Relaxed structures: In0.8125Ga0.1875As/In0.625Ga0.375P on InP(001)

Each layer is strained to the substrate's lattice, and an alloy is one quasirandom cell.

A superlattice of the two layers (As24Ga12In36P24), relaxed in r2SCAN:
96
Lattice="8.3226 0 0 0 8.3226 0 0 0 35.0219" pbc="T T T"
In 8.308 4.178 0.846
In 8.302 8.301 0.847
Ga 4.171 4.186 0.852
In 4.172 8.308 0.851
As 2.177 4.166 2.263
As 6.144 4.252 2.339
As 2.084 0.002 2.377
As 6.225 8.218 2.456
In 2.123 2.122 3.87
In 6.207 2.11 3.86
In 2.11 6.207 3.874
Ga 6.197 6.197 3.862
As 8.217 6.223 5.274
As 0.002 2.084 5.365
As 4.253 6.146 5.391
As 4.168 2.175 5.481
Ga 4.183 4.179 6.884
In 8.309 4.178 6.888
In 4.178 8.301 6.895
In 8.303 8.293 6.888
As 2.184 4.177 8.323
As 6.145 4.163 8.352
As 2.089 8.316 8.444
As 6.233 0.001 8.473
In 2.124 2.124 9.968
In 6.208 2.123 9.975
In 2.123 6.206 9.964
In 6.205 6.203 9.97
As 8.317 2.088 11.495
As 0.002 6.231 11.468
As 4.177 2.184 11.613
As 4.164 6.146 11.588
In 8.302 4.176 13.047
Ga 4.181 4.182 13.052
In 4.18 8.311 13.05
In 8.295 8.304 13.051
As 2.179 4.166 14.457
As 6.145 4.251 14.55
As 2.086 0.004 14.573
As 6.225 8.219 14.667
In 2.127 2.124 16.07
In 6.206 2.11 16.073
In 2.114 6.207 16.072
Ga 6.196 6.197 16.075
As 8.224 6.22 17.472
As 0.008 2.092 17.567
As 4.249 6.149 17.595
As 4.164 2.173 17.689
Ga 4.18 4.182 19.085
In 8.312 4.183 19.097
In 4.175 8.3 19.107
In 8.309 8.294 19.074
P 2.2 4.187 20.434
P 6.129 4.167 20.445
P 2.073 8.303 20.548
P 6.251 8.317 20.561
In 2.123 2.119 21.95
In 6.206 2.118 21.95
In 2.123 6.207 21.99
In 6.205 6.205 21.963
P 8.313 2.195 23.366
P 8.307 6.13 23.384
P 4.178 2.079 23.48
P 4.184 6.245 23.498
Ga 4.196 0.004 24.745
In 8.283 0.004 24.72
Ga 4.19 4.159 24.724
Ga 8.287 4.159 24.704
P 2.074 4.161 25.884
P 2.187 0.002 25.992
P 6.239 4.16 26.044
P 6.13 0.002 26.152
In 2.114 2.119 27.374
Ga 6.205 2.118 27.378
In 2.114 6.205 27.374
Ga 6.204 6.206 27.378
P 8.218 2.073 28.66
P 8.218 6.251 28.664
P 4.264 2.195 28.771
P 4.262 6.129 28.775
In 4.2 0.004 30.118
In 8.279 0.004 30.143
Ga 4.212 4.159 30.13
In 8.289 4.159 30.107
P 2.186 4.151 31.427
P 2.096 0.011 31.549
P 6.149 4.158 31.508
P 6.222 0.005 31.631
In 2.124 2.121 32.995
In 6.206 2.122 33.022
In 2.122 6.203 32.953
In 6.205 6.203 33.009
P 8.322 2.088 34.424
P 0.014 6.231 34.382
P 4.169 2.186 34.544
P 4.149 6.141 34.502
